Relaxed structures from a DFT study of interstitial C at the coincidence interface of Al-terminated θ-CuAl2(001) with TiN(001)

They can include metastable forms and reference structures, such as a clean host or a free molecule. Learned potentials proposed many of the starting structures, and made any amorphous part.

A periodic cell (Al48CCu24N32Ti32), relaxed in r2SCAN with the first 28 atoms held:
137
Lattice="6.0007 6.0007 0 -6.0007 6.0007 0 0 0 23.5933" pbc="T T T"
N 0.002 0.001 19.098
Ti 1.493 1.511 19.114
N -2.999 3.001 19.098
N 0.002 3.002 19.076
N 3.002 3.002 19.098
Ti -4.49 4.511 19.114
Ti -1.49 4.492 19.114
Ti 1.511 4.511 19.114
N -2.999 6.002 19.076
N 0.002 6.002 19.098
N 3.002 6.002 19.076
Ti -1.508 7.493 19.114
Ti 1.493 7.511 19.114
Ti 4.493 7.493 19.114
N 0.002 9.002 19.076
Ti -1.49 10.494 19.114
Cu 0.002 0.001 21.013
Cu -2.999 3.001 21.013
Cu 3.002 3.002 21.013
Cu 0.002 6.002 21.013
Al 0.997 2.007 22.212
Al -0.994 3.996 22.212
Al -3.994 5.007 22.212
Al 2.007 5.007 22.212
Al -2.004 6.997 22.212
Al 3.997 6.997 22.212
Al 0.997 8.007 22.212
Al -0.994 9.998 22.212
Al -0.985 2.013 1.038
Al 0.928 3.929 1
Al -2.075 5.016 1.019
Al 3.934 5.016 1.013
Al -3.985 6.929 1.015
Al 2.017 6.935 1.014
Al -0.979 8.017 1.024
Al 0.927 9.929 1.013
Cu 2.956 2.958 2.216
Cu -0.041 5.954 2.219
Cu 2.953 8.963 2.238
Cu -0.037 11.953 2.238
Al 0.901 1.973 3.415
Al -1.024 3.902 3.417
Al 1.994 4.991 3.409
Al -2.104 6.896 3.387
Al 3.903 6.903 3.405
Al 0.915 7.977 3.416
Al -1.023 9.919 3.416
Al -4.034 4.965 3.458
Cu -0.074 5.939 4.611
Cu -3.062 8.924 4.608
Cu 5.911 5.934 4.658
Cu 2.932 8.91 4.658
Al 0.857 3.857 5.734
Al -2.125 4.944 5.822
Al 3.86 4.968 5.829
Al -4.05 6.87 5.818
Al 1.975 6.859 5.834
Al -1.013 7.987 5.811
Al -1.055 1.946 5.863
Al 0.889 9.892 5.85
Cu -0.107 5.935 7.018
Cu -3.065 8.891 7.015
Cu 5.86 5.943 7.101
Cu 2.945 8.86 7.103
Al 0.883 1.994 8.14
Al 1.815 4.815 8.072
Al -4.008 4.99 8.12
Al -1.007 9.857 8.148
Al -1.007 3.886 8.15
Al -2.114 6.885 8.159
Al 0.862 7.987 8.155
Al 3.696 6.698 8.473
Cu -3.019 3.061 9.544
Cu -5.938 5.986 9.541
Cu -0.074 5.964 9.535
Cu -3.038 8.927 9.53
C 3.115 6.111 10.609
Al 1.602 4.603 10.732
Al 4.45 4.561 10.741
Al 1.563 7.447 10.744
Al -1.42 1.584 10.822
Al -1.559 4.539 10.784
Al -4.497 7.479 10.787
Al -1.417 7.587 10.759
Al 1.464 10.469 10.783
N 1.513 1.513 12.745
N -4.497 4.509 12.744
N -1.49 4.516 12.743
N 1.515 4.517 12.698
N -1.497 7.508 12.728
N 1.512 7.52 12.723
N -1.484 10.515 12.723
N -1.471 1.533 12.78
Ti 3.01 3.011 12.842
Ti 0.01 6.013 12.842
Ti 3.038 6.032 12.753
Ti -2.999 3.025 12.868
Ti 0.022 3.026 12.867
Ti -5.978 6.005 12.869
Ti -2.994 6.014 12.852
Ti 0.003 9.012 12.856
N 0.008 0.011 14.908
Ti -1.493 1.511 14.889
Ti 1.509 1.515 14.875
N -2.99 3.01 14.908
N 0.011 3.013 14.896
N 3.011 3.013 14.896
Ti -4.497 4.505 14.876
Ti -1.488 4.512 14.874
Ti 1.517 4.521 14.868
Ti 4.503 4.512 14.875
N -2.993 6.009 14.892
N 0.011 6.012 14.894
N 3.012 6.014 14.876
Ti -1.49 7.512 14.865
Ti 1.511 7.505 14.874
N 0.006 9.008 14.893
N -1.498 1.502 17.043
N 1.504 1.508 17.038
Ti -2.998 3.004 17.005
Ti 0.01 3.007 16.998
Ti 3.005 3.009 17.008
N -4.495 4.507 17.039
N -1.494 4.506 17.038
N 1.509 4.509 17.033
N 4.504 4.505 17.036
Ti -5.996 6.003 17.007
Ti -2.995 6.008 17.002
Ti 0.009 6.005 17.006
Ti 3.007 6.005 17.001
N -1.497 7.504 17.034
N 1.504 7.506 17.037
Ti 0.002 9.003 16.997
Cu -0.017 5.991 23.417
Cu 5.989 5.991 23.423
Cu -3.01 8.986 23.417
Cu 2.99 8.99 23.424

A periodic cell (Al48CCu24N32Ti32), relaxed in r2SCAN with the first 28 atoms held:
137
Lattice="6.0007 6.0007 0 -6.0007 6.0007 0 0 0 23.5933" pbc="T T T"
N 0.002 0.001 19.098
Ti 1.493 1.511 19.114
N -2.999 3.001 19.098
N 0.002 3.002 19.076
N 3.002 3.002 19.098
Ti -4.49 4.511 19.114
Ti -1.49 4.492 19.114
Ti 1.511 4.511 19.114
N -2.999 6.002 19.076
N 0.002 6.002 19.098
N 3.002 6.002 19.076
Ti -1.508 7.493 19.114
Ti 1.493 7.511 19.114
Ti 4.493 7.493 19.114
N 0.002 9.002 19.076
Ti -1.49 10.494 19.114
Cu 0.002 0.001 21.013
Cu -2.999 3.001 21.013
Cu 3.002 3.002 21.013
Cu 0.002 6.002 21.013
Al 0.997 2.007 22.212
Al -0.994 3.996 22.212
Al -3.994 5.007 22.212
Al 2.007 5.007 22.212
Al -2.004 6.997 22.212
Al 3.997 6.997 22.212
Al 0.997 8.007 22.212
Al -0.994 9.998 22.212
Al -0.966 2.031 1.033
Al 0.952 3.955 1.042
Al -2.048 5.041 1.028
Al 3.951 5.037 1.034
Al -3.961 6.959 1.03
Al 2.037 6.955 1.033
Al -0.97 8.028 1.043
Al 0.952 9.956 1.024
Cu 5.99 5.989 2.248
Cu 2.989 8.992 2.245
Cu 2.989 2.997 2.268
Cu -0.006 5.99 2.268
Al 0.958 2.017 3.442
Al -0.987 3.962 3.441
Al -3.966 5.035 3.427
Al -2.063 6.941 3.445
Al 3.942 6.946 3.424
Al 0.947 8.02 3.443
Al -0.984 9.954 3.446
Al 2.017 5.018 3.474
Cu -0.036 5.989 4.692
Cu 5.986 5.987 4.652
Cu -3.015 8.967 4.693
Cu 2.982 8.986 4.65
Al -0.977 2.028 5.832
Al 0.919 9.923 5.797
Al 0.941 3.945 5.872
Al -2.081 5.029 5.863
Al 3.94 5.002 5.866
Al -3.97 6.924 5.867
Al 2.002 6.941 5.863
Al -0.996 8.008 5.903
Cu -0.081 6.005 7.133
Cu -2.998 8.921 7.136
Cu 2.972 8.999 7.069
Cu -0.008 11.976 7.07
Al 0.896 2.07 8.147
Al -0.927 3.895 8.139
Al 3.897 6.901 8.124
Al -4.055 4.952 8.222
Al 2.014 5.015 8.175
Al 0.933 8.058 8.211
Al -0.945 9.939 8.215
Al -2.147 6.854 8.518
Cu 5.872 6.033 9.53
Cu 3.028 8.881 9.528
Cu 3.019 3.054 9.606
Cu 0.056 6.025 9.604
C -3.287 5.701 10.084
Al -1.595 4.587 10.688
Al -4.41 7.392 10.687
Al -1.076 7.927 10.688
Al 1.284 10.294 10.735
Al -1.414 1.591 10.784
Al 1.448 4.451 10.795
Al 4.372 4.669 10.805
Al 1.662 7.383 10.805
N -1.492 7.51 12.641
N -1.493 1.509 12.739
N -4.501 4.501 12.69
N -1.518 4.516 12.658
N 1.496 4.498 12.742
N -4.486 7.484 12.655
Ti 0.002 3.007 12.848
N 4.497 4.516 12.762
Ti -3.005 5.992 12.831
Ti -0.034 6.017 12.819
N 1.514 7.499 12.762
Ti -2.986 8.966 12.818
Ti -2.993 3.011 12.854
Ti -5.989 6.01 12.853
Ti 3 6.004 12.87
Ti 0.015 9.018 12.88
Ti 1.499 1.51 14.846
Ti -1.49 4.5 14.849
Ti -1.488 7.515 14.838
Ti -1.497 1.502 14.868
N -3 3.004 14.899
N 0.003 3.002 14.884
N 3.003 3.002 14.883
Ti 1.501 4.502 14.863
Ti 4.487 4.511 14.877
N -5.998 6.001 14.898
N -2.997 6.004 14.855
N 0.001 6.003 14.883
N 3.002 6.002 14.907
Ti 1.509 7.488 14.878
N 0 9.001 14.914
Ti 1.491 10.494 14.857
N -1.5 1.501 17.035
N 1.501 1.503 17.026
Ti -3 3.012 17.004
Ti 0.004 3.003 16.992
N -4.496 4.505 17.031
N -1.498 4.502 17.026
N 1.502 4.502 17.033
Ti -5.988 6.001 17.003
Ti -2.999 6.001 16.983
Ti -0.01 6.003 17.002
Ti 3.001 6 17.002
N -1.502 7.499 17.026
N 1.498 7.504 17.037
Ti -2.998 8.989 17
Ti 0.002 9.002 17
N -1.498 10.5 17.038
Cu 2.997 3.001 23.44
Cu 0 5.999 23.439
Cu 5.996 6.001 23.43
Cu 2.998 8.998 23.43

A periodic cell (Al48CCu24N32Ti32), relaxed in r2SCAN with the first 28 atoms held:
137
Lattice="6.0007 6.0007 0 -6.0007 6.0007 0 0 0 23.5933" pbc="T T T"
N 0.002 0.001 19.098
Ti 1.493 1.511 19.114
N -2.999 3.001 19.098
N 0.002 3.002 19.076
N 3.002 3.002 19.098
Ti -4.49 4.511 19.114
Ti -1.49 4.492 19.114
Ti 1.511 4.511 19.114
N -2.999 6.002 19.076
N 0.002 6.002 19.098
N 3.002 6.002 19.076
Ti -1.508 7.493 19.114
Ti 1.493 7.511 19.114
Ti 4.493 7.493 19.114
N 0.002 9.002 19.076
Ti -1.49 10.494 19.114
Cu 0.002 0.001 21.013
Cu -2.999 3.001 21.013
Cu 3.002 3.002 21.013
Cu 0.002 6.002 21.013
Al 0.997 2.007 22.212
Al -0.994 3.996 22.212
Al -3.994 5.007 22.212
Al 2.007 5.007 22.212
Al -2.004 6.997 22.212
Al 3.997 6.997 22.212
Al 0.997 8.007 22.212
Al -0.994 9.998 22.212
Al -0.952 2.052 0.969
Al 0.953 3.955 0.996
Al -2.042 5.046 0.996
Al 3.949 5.045 0.97
Al -3.945 6.959 0.969
Al 2.047 6.96 0.993
Al -0.952 8.044 0.997
Al 0.953 9.947 0.968
Cu -5.998 6 2.14
Cu -2.999 3.001 2.17
Cu 3.002 3.001 2.17
Cu 0.003 6 2.234
Al 0.969 2.048 3.324
Al -3.948 5.031 3.323
Al 3.952 6.968 3.321
Al -0.966 9.954 3.323
Al -0.966 3.962 3.395
Al 2.044 5.034 3.395
Al -2.041 6.966 3.393
Al 0.969 8.039 3.393
Cu -5.999 6 4.468
Cu -2.998 2.999 4.559
Cu 0.001 6.001 4.636
Cu -2.999 9 4.561
Al -0.953 2.081 5.694
Al 3.924 5.039 5.691
Al -3.92 6.958 5.691
Al 0.959 9.922 5.692
Al 0.968 3.966 5.802
Al -2.036 5.029 5.803
Al 2.039 6.967 5.803
Al -0.966 8.037 5.803
Cu -0.001 0 6.75
Cu -2.998 2.999 6.995
Cu -2.999 9 6.997
Cu 0 6.001 7.054
Al 0.941 2.109 7.99
Al -3.896 5.053 7.99
Al 3.894 6.941 7.992
Al -0.942 9.898 7.995
Al -0.978 3.953 8.176
Al 2.047 5.023 8.174
Al -2.055 6.972 8.17
Al 0.981 8.049 8.168
Cu -5.996 6.004 8.964
Cu 2.999 3.001 9.56
Cu -0.006 5.999 9.575
Cu 2.997 8.996 9.563
Al 1.425 1.472 10.79
Al 1.401 4.391 10.765
Al -4.545 4.559 10.789
Al -1.617 4.594 10.765
C 5.999 6 10.83
Al 1.58 7.429 10.77
Al 4.527 7.429 10.789
Al -1.417 7.605 10.767
Al -1.45 10.549 10.79
N -1.512 4.499 12.732
N 1.497 4.495 12.731
N -1.506 7.508 12.733
N 1.502 7.502 12.736
N 1.508 1.511 12.776
N 4.485 4.489 12.776
Ti -0.005 6 12.846
N 4.485 7.513 12.773
N 1.506 10.49 12.775
Ti -0.015 3.007 12.868
Ti 2.997 2.998 12.892
Ti -5.998 6 12.88
Ti -2.999 6.011 12.869
Ti 2.99 5.992 12.867
Ti 0.003 8.995 12.87
Ti 2.996 9.003 12.891
Ti 1.496 1.5 14.905
N -0.003 3 14.91
N 2.999 3.002 14.913
Ti -1.503 4.505 14.878
Ti 1.494 4.503 14.879
Ti 4.498 4.502 14.905
N -3.002 6 14.911
N -0.002 6.001 14.894
N 2.998 6 14.91
N 5.998 6 14.946
Ti -1.498 7.501 14.879
Ti 1.497 7.496 14.879
Ti 4.497 7.5 14.904
N -0.002 9 14.912
N 2.998 9.001 14.912
Ti 1.497 10.501 14.905
Ti 0 0.001 17.016
Ti 0.003 3.003 17.007
Ti 3 3 17.006
N -1.498 4.501 17.043
N 1.5 4.504 17.042
Ti -2.998 6 17.007
Ti -0.001 6.002 17.01
Ti 2.999 6 17.008
N -1.502 7.499 17.042
N 1.497 7.503 17.042
Ti 0 8.999 17.009
Ti 2.999 9 17.006
N 1.498 1.503 17.052
N -4.498 4.502 17.052
N 4.498 7.5 17.051
N -1.499 10.5 17.052
Cu -2.999 3.003 23.391
Cu 3.001 3.003 23.392
Cu -5.999 6.001 23.384
Cu 0.001 6.002 23.428

A periodic cell (Al48CCu24N32Ti32), relaxed in r2SCAN with the first 28 atoms held:
137
Lattice="6.0007 6.0007 0 -6.0007 6.0007 0 0 0 23.5933" pbc="T T T"
N 0.002 0.001 19.098
Ti 1.493 1.511 19.114
N -2.999 3.001 19.098
N 0.002 3.002 19.076
N 3.002 3.002 19.098
Ti -4.49 4.511 19.114
Ti -1.49 4.492 19.114
Ti 1.511 4.511 19.114
N -2.999 6.002 19.076
N 0.002 6.002 19.098
N 3.002 6.002 19.076
Ti -1.508 7.493 19.114
Ti 1.493 7.511 19.114
Ti 4.493 7.493 19.114
N 0.002 9.002 19.076
Ti -1.49 10.494 19.114
Cu 0.002 0.001 21.013
Cu -2.999 3.001 21.013
Cu 3.002 3.002 21.013
Cu 0.002 6.002 21.013
Al 0.997 2.007 22.212
Al -0.994 3.996 22.212
Al -3.994 5.007 22.212
Al 2.007 5.007 22.212
Al -2.004 6.997 22.212
Al 3.997 6.997 22.212
Al 0.997 8.007 22.212
Al -0.994 9.998 22.212
Al -0.951 2.04 1.027
Al 0.959 3.954 1.028
Al -2.031 5.031 1.035
Al 3.965 5.035 1.03
Al -3.954 6.958 1.022
Al 2.046 6.959 1.038
Al -0.951 8.037 1.035
Al 0.961 9.953 1.033
Cu -5.991 5.993 2.246
Cu -2.992 8.994 2.248
Cu 0.01 5.995 2.264
Cu 3.006 8.993 2.265
Al 0.958 2.041 3.421
Al -0.948 3.949 3.441
Al -3.951 5.025 3.438
Al 2.04 5.021 3.445
Al -2.024 6.952 3.438
Al 3.98 6.962 3.438
Al -0.951 9.955 3.426
Al 0.98 8.017 3.462
Cu -2.973 2.992 4.686
Cu -5.988 5.997 4.651
Cu 0.006 5.972 4.685
Cu -2.997 8.989 4.652
Al 3.969 5.031 5.827
Al -3.929 6.93 5.792
Al -0.945 8.02 5.848
Al 0.979 9.944 5.846
Al -0.93 2.042 5.866
Al 0.956 3.934 5.867
Al -2.006 5.005 5.901
Al 2.044 6.954 5.869
Cu 0.008 0.01 7.069
Cu -2.935 3.014 7.123
Cu 2.992 2.991 7.07
Cu -0.015 5.937 7.124
Al 2.086 5.091 8.148
Al -0.917 9.918 8.139
Al 1.033 1.968 8.213
Al -3.982 5.064 8.17
Al 3.91 6.915 8.152
Al -2.068 6.98 8.171
Al 0.967 8.033 8.173
Al -0.845 3.849 8.583
Cu -2.906 9.064 9.529
Cu -0.065 11.904 9.528
Cu -0.037 6.077 9.589
Cu 2.926 9.032 9.588
C 0.286 2.723 10.08
Al -2.275 5.271 10.289
Al -1.41 1.621 10.696
Al 1.382 4.419 10.697
Al -4.314 7.312 10.745
Al 4.334 4.665 10.782
Al 1.574 7.425 10.792
Al -1.295 7.785 10.767
Al 1.215 10.29 10.765
N -1.486 1.522 12.664
N -1.501 4.502 12.729
N 1.476 4.487 12.664
N 4.483 4.517 12.736
N -4.497 7.498 12.682
N -1.5 7.521 12.732
N 1.499 7.5 12.744
N 1.48 10.5 12.73
Ti 0 0.011 12.843
Ti -0.041 3.042 12.838
Ti 2.988 3 12.844
Ti -2.955 3.059 12.816
Ti -0.06 5.955 12.818
Ti -2.966 5.965 12.852
Ti 2.977 6.024 12.855
Ti 0.009 8.992 12.877
Ti 1.509 4.506 14.848
Ti 4.494 7.494 14.848
N -0.001 0.006 14.893
N -3.003 3.003 14.881
N -0.002 3.002 14.86
N 2.996 3.003 14.894
Ti -1.515 4.514 14.885
Ti 4.493 4.508 14.856
N -3.004 6.004 14.901
N -0.001 6.004 14.88
N 2.996 6.006 14.888
Ti -4.49 7.491 14.851
Ti -1.498 7.523 14.868
Ti 1.5 7.504 14.865
N -0.005 9.006 14.912
Ti 1.48 10.498 14.867
Ti 0.001 0.011 17.001
N -1.501 1.503 17.026
N 1.497 1.505 17.026
Ti -2.991 3.003 17.003
Ti 0.002 3.002 16.985
Ti 2.992 3.001 17
N -4.497 4.505 17.035
N -1.497 4.499 17.041
N 1.5 4.504 17.027
N 4.501 4.503 17.032
Ti -3.001 6.002 16.998
Ti -0.001 5.994 17.002
Ti 2.997 6.006 16.992
N -1.503 7.499 17.035
N 1.498 7.505 17.034
Ti 0.004 9 17.001
Cu -5.997 5.997 23.431
Cu 0.003 6.001 23.439
Cu -2.995 9.001 23.431
Cu 2.999 9.001 23.438

A periodic cell (Al48CCu24N32Ti32), relaxed in r2SCAN with the first 28 atoms held:
137
Lattice="6.0007 6.0007 0 -6.0007 6.0007 0 0 0 23.5933" pbc="T T T"
N 0.002 0.001 19.098
Ti 1.493 1.511 19.114
N -2.999 3.001 19.098
N 0.002 3.002 19.076
N 3.002 3.002 19.098
Ti -4.49 4.511 19.114
Ti -1.49 4.492 19.114
Ti 1.511 4.511 19.114
N -2.999 6.002 19.076
N 0.002 6.002 19.098
N 3.002 6.002 19.076
Ti -1.508 7.493 19.114
Ti 1.493 7.511 19.114
Ti 4.493 7.493 19.114
N 0.002 9.002 19.076
Ti -1.49 10.494 19.114
Cu 0.002 0.001 21.013
Cu -2.999 3.001 21.013
Cu 3.002 3.002 21.013
Cu 0.002 6.002 21.013
Al 0.997 2.007 22.212
Al -0.994 3.996 22.212
Al -3.994 5.007 22.212
Al 2.007 5.007 22.212
Al -2.004 6.997 22.212
Al 3.997 6.997 22.212
Al 0.997 8.007 22.212
Al -0.994 9.998 22.212
Al -0.939 2.058 1.007
Al 0.973 3.971 1.008
Al -2.032 5.058 1.007
Al 3.973 5.057 1.011
Al -3.942 6.974 1.01
Al 2.062 6.979 1.008
Al -0.934 8.064 0.992
Al 0.977 9.975 1.03
Cu 0.02 0.029 2.231
Cu -2.967 3.019 2.231
Cu 0.023 6.027 2.206
Cu -2.969 9.021 2.205
Al 1.001 2.067 3.405
Al -0.93 3.999 3.402
Al -3.927 5.068 3.405
Al 2.077 5.066 3.37
Al -2.005 6.994 3.391
Al 3.998 7.002 3.431
Al 0.999 8.076 3.401
Al -0.922 9.993 3.402
Cu -2.956 3.049 4.644
Cu -5.956 6.04 4.636
Cu 0.05 6.042 4.588
Cu -2.954 9.039 4.595
Al -0.914 2.093 5.838
Al 1.003 3.993 5.77
Al -1.988 5.081 5.817
Al 4.007 5.084 5.798
Al -3.896 6.987 5.799
Al 2.102 7.013 5.804
Al -0.898 8.097 5.787
Al 1.021 10.019 5.833
Cu 0.067 6.042 6.973
Cu -2.947 9.045 7
Cu -2.947 3.065 7.085
Cu -5.944 6.05 7.056
Al 0.994 2.106 8.107
Al 2.155 5.116 8.08
Al -2.035 6.942 8.076
Al 1.013 8.121 8.144
Al -0.909 10.02 8.141
Al -0.896 4.02 8.207
Al -3.915 5.104 8.231
Al 4.01 7.029 8.185
Cu 0.181 6.011 9.393
Cu 2.97 3.079 9.477
Cu 0.035 0.065 9.568
Cu -2.896 3.129 9.618
Al -0.849 8.162 10.174
Al 4.289 4.759 10.717
Al 1.788 7.335 10.721
Al 1.187 10.212 10.662
Al -1.388 1.64 10.794
Al 1.398 1.674 10.767
Al 1.425 4.46 10.768
Al -1.573 4.908 10.799
C -1.586 6.946 11.568
N 4.484 4.503 12.714
N -4.483 7.496 12.709
N 1.484 7.496 12.703
N 1.468 10.49 12.658
N -1.501 1.514 12.757
Ti -3.018 3.021 12.821
N -1.516 4.474 12.763
N 1.498 4.505 12.761
Ti 0.008 5.981 12.817
Ti -0.008 11.983 12.831
Ti -0.011 3.017 12.866
Ti 2.981 3.041 12.869
Ti -3.075 5.949 12.875
Ti 3.001 5.999 12.863
N -1.54 7.465 12.877
Ti 0.005 9.039 12.855
Ti -1.507 1.51 14.874
Ti 1.492 1.506 14.878
N -0.003 2.996 14.905
N 2.991 2.998 14.9
Ti -1.5 4.495 14.889
Ti 1.494 4.495 14.893
Ti 4.485 4.493 14.864
N -3.018 5.987 14.899
N -0.004 5.992 14.899
N 2.996 6.001 14.908
N 5.988 5.999 14.889
Ti -1.502 7.486 14.92
Ti 1.485 7.491 14.869
N -0.015 8.989 14.901
N 2.989 8.995 14.887
Ti 1.473 10.477 14.863
N 1.495 1.499 17.039
Ti -0.008 2.991 17.003
Ti 2.996 3.002 17.006
N -4.502 4.501 17.033
N -1.504 4.496 17.043
N 1.497 4.504 17.042
N 4.5 4.502 17.04
Ti -3.006 5.992 17.009
Ti -0.002 5.996 17.025
Ti 3.002 6.008 17
Ti 5.998 5.998 17.003
N -1.505 7.494 17.032
N 1.496 7.502 17.038
N 4.496 7.498 17.038
Ti 0.004 9.003 17.001
Ti 2.995 8.998 17.005
Cu 0.007 0.006 23.423
Cu -2.993 3.01 23.42
Cu 3.006 3.01 23.41
Cu 0.009 6.007 23.412

A periodic cell (Al48CCu24N32Ti32), relaxed in r2SCAN with the first 28 atoms held:
137
Lattice="6.0007 6.0007 0 -6.0007 6.0007 0 0 0 23.5933" pbc="T T T"
N 0.002 0.001 19.098
Ti 1.493 1.511 19.114
N -2.999 3.001 19.098
N 0.002 3.002 19.076
N 3.002 3.002 19.098
Ti -4.49 4.511 19.114
Ti -1.49 4.492 19.114
Ti 1.511 4.511 19.114
N -2.999 6.002 19.076
N 0.002 6.002 19.098
N 3.002 6.002 19.076
Ti -1.508 7.493 19.114
Ti 1.493 7.511 19.114
Ti 4.493 7.493 19.114
N 0.002 9.002 19.076
Ti -1.49 10.494 19.114
Cu 0.002 0.001 21.013
Cu -2.999 3.001 21.013
Cu 3.002 3.002 21.013
Cu 0.002 6.002 21.013
Al 0.997 2.007 22.212
Al -0.994 3.996 22.212
Al -3.994 5.007 22.212
Al 2.007 5.007 22.212
Al -2.004 6.997 22.212
Al 3.997 6.997 22.212
Al 0.997 8.007 22.212
Al -0.994 9.998 22.212
Al -0.952 2.045 1.011
Al 0.952 3.955 1.012
Al -2.043 5.043 1.008
Al 3.955 5.047 1.013
Al -3.959 6.962 1.01
Al 2.044 6.96 1.011
Al -0.953 8.045 1.016
Al 0.954 9.957 1.012
Cu -3 2.999 2.216
Cu 3 3.004 2.218
Cu 0.001 6 2.217
Cu 5.998 6.001 2.218
Al 0.966 2.033 3.405
Al -0.967 3.969 3.405
Al -3.96 5.041 3.399
Al 2.033 5.034 3.412
Al -2.043 6.96 3.398
Al 3.964 6.966 3.409
Al 0.96 8.037 3.405
Al -0.962 9.963 3.41
Cu 0.003 0.003 4.62
Cu -3 3.003 4.617
Cu 2.996 2.995 4.619
Cu -0.006 5.999 4.619
Al -0.952 2.049 5.822
Al 0.949 3.953 5.82
Al -2.054 5.048 5.81
Al 3.961 5.035 5.808
Al -3.948 6.949 5.814
Al 2.039 6.956 5.803
Al -0.959 8.044 5.8
Al 0.952 9.957 5.798
Cu -0.005 6 7.038
Cu 6.001 6 7.039
Cu -3.001 8.997 7.041
Cu 2.997 9.001 7.036
Al -0.941 3.939 8.147
Al 2.051 5.05 8.135
Al 3.941 6.941 8.132
Al 0.94 8.057 8.128
Al -0.948 9.947 8.14
Al 0.943 2.054 8.155
Al -3.963 5.041 8.155
Al -2.053 6.95 8.156
Cu 3.004 3.053 9.526
Cu 0.054 6.01 9.522
Cu 5.94 5.989 9.526
Cu 2.984 8.941 9.521
Al -1.578 4.573 10.74
C -3 5.996 10.719
Al -4.425 7.418 10.741
Al -1.44 1.565 10.763
Al 1.428 4.433 10.763
Al -4.461 4.543 10.771
Al 4.452 4.541 10.771
Al -1.546 7.457 10.77
Al 1.495 7.499 10.776
N 1.491 1.505 12.733
N -1.498 4.494 12.735
N 1.496 4.501 12.731
N 4.496 4.5 12.733
N -1.494 7.511 12.748
N 1.496 7.499 12.736
N 4.495 7.501 12.73
N 1.486 10.49 12.748
Ti -2.999 5.996 12.781
Ti 2.994 6.003 12.847
Ti -0.007 3.002 12.857
Ti 2.995 3.006 12.858
Ti 0.004 5.998 12.86
Ti 5.989 6.004 12.857
Ti -0.006 9.002 12.865
Ti 3 8.991 12.86
N -0.001 0 14.902
Ti -1.499 1.504 14.869
N -3.002 3.001 14.904
N -0.002 2.999 14.894
N 2.998 3 14.903
Ti -4.499 4.505 14.889
Ti -1.506 4.502 14.887
Ti 1.493 4.497 14.87
N -3.003 6 14.894
N -0.002 6 14.904
N 2.998 6 14.888
Ti -4.501 7.497 14.885
Ti -1.507 7.498 14.889
Ti 1.494 7.504 14.872
N -0.002 9.001 14.893
Ti -1.5 10.499 14.872
Ti 0.001 0 17.007
N 1.499 1.502 17.041
Ti -3.001 3.001 17.009
Ti 0 3.001 16.999
Ti 2.999 3.001 17.005
N -4.498 4.503 17.041
N -1.5 4.5 17.041
N 1.502 4.503 17.037
N 4.501 4.501 17.038
Ti -2.999 6.001 17.005
Ti 0.001 6 17.007
Ti 3 6.001 17.003
N -1.503 7.499 17.042
N 1.499 7.503 17.037
N 4.499 7.499 17.036
Ti 0.002 9.001 16.998
Cu -0.002 0.002 23.416
Cu -3 3.001 23.415
Cu 3.002 3.004 23.416
Cu 0.003 6.002 23.414
